Relaxed crystal structures

C3H6ON2 (I41/a), relaxed in r2SCAN+rVV10:
{"group": "I4_1/a", "origin": 2, "cell": {"a": 7.516, "c": 13.039}, "sites": [["C", "8e", 0, 0.25, 0.3251], ["C", "16f", 0.0079, 0.1482, 0.7575], ["H", "16f", 0.0132, 0.5191, 0.893], ["H", "16f", 0.086, 0.4145, 0.7051], ["H", "16f", 0.1423, 0.1051, 0.736], ["O", "8e", 0, 0.25, 0.02], ["N", "16f", 0.0308, 0.3944, 0.8642]]}

C4H7O4N7 (P-1), relaxed in r2SCAN+rVV10:
{"group": "P-1", "cell": {"a": 6.196, "b": 6.568, "c": 10.516, "alpha": 73.35, "beta": 87.86, "gamma": 78.72}, "sites": [["C", "2i", 0.081, 0.3998, 0.1616], ["C", "2i", 0.2137, 0.7579, 0.4986], ["C", "2i", 0.323, 0.8591, 0.2559], ["C", "2i", 0.3891, 0.2343, 0.1246], ["H", "2i", 0.0588, 0.7667, 0.4503], ["H", "2i", 0.1958, 0.8832, 0.5495], ["H", "2i", 0.1784, 0.7957, 0.2433], ["H", "2i", 0.2622, 0.6017, 0.5721], ["H", "2i", 0.3185, 0.9671, 0.8819], ["H", "2i", 0.3428, 0.6985, 0.9794], ["H", "2i", 0.4582, 0.7962, 0.2004], ["O", "2i", 0.0755, 0.2417, 0.8992], ["O", "2i", 0.2782, 0.4743, 0.7996], ["O", "2i", 0.2866, 0.1486, 0.6557], ["O", "2i", 0.3783, 0.2482, 0.4476], ["N", "2i", 0.068, 0.1995, 0.2261], ["N", "2i", 0.1038, 0.4279, 0.8451], ["N", "2i", 0.2691, 0.4348, 0.0988], ["N", "2i", 0.2681, 0.0924, 0.2028], ["N", "2i", 0.378, 0.7878, 0.3959], ["N", "2i", 0.4154, 0.8221, 0.9251], ["N", "2i", 0.4189, 0.2016, 0.5673]]}

(CH6N3)(C3H2O5N5)·H2O (P-1), relaxed in r2SCAN+rVV10:
{"group": "P-1", "cell": {"a": 4.874, "b": 7.308, "c": 14.009, "alpha": 76.83, "beta": 81.82, "gamma": 82.66}, "sites": [["C", "2i", 0.064, 0.2558, 0.1367], ["C", "2i", 0.0805, 0.7417, 0.3401], ["C", "2i", 0.1068, 0.7337, 0.2365], ["C", "2i", 0.1686, 0.687, 0.4964], ["H", "2i", 0.1157, 0.6498, 0.7415], ["H", "2i", 0.1311, 0.6824, 0.9877], ["H", "2i", 0.2049, 0.1445, 0.4659], ["H", "2i", 0.2063, 0.2177, 0.2718], ["H", "2i", 0.2929, 0.1443, 0.0275], ["H", "2i", 0.2901, 0.5708, 0.8941], ["H", "2i", 0.4356, 0.0874, 0.1391], ["H", "2i", 0.4406, 0.5631, 0.3922], ["H", "2i", 0.4136, 0.9892, 0.6389], ["H", "2i", 0.4443, 0.785, 0.622], ["O", "2i", 0.0978, 0.1887, 0.9084], ["O", "2i", 0.2736, 0.6272, 0.5753], ["O", "2i", 0.2915, 0.0741, 0.7831], ["O", "2i", 0.3747, 0.631, 0.1049], ["O", "2i", 0.4465, 0.1193, 0.3674], ["O", "2i", 0.4937, 0.46, 0.7494], ["N", "2i", 0.0549, 0.2806, 0.2283], ["N", "2i", 0.0666, 0.197, 0.5187], ["N", "2i", 0.1002, 0.1731, 0.822], ["N", "2i", 0.1245, 0.1631, 0.6139], ["N", "2i", 0.1395, 0.665, 0.9176], ["N", "2i", 0.2636, 0.6493, 0.4054], ["N", "2i", 0.2762, 0.1487, 0.0996], ["N", "2i", 0.3353, 0.6323, 0.1943]]}
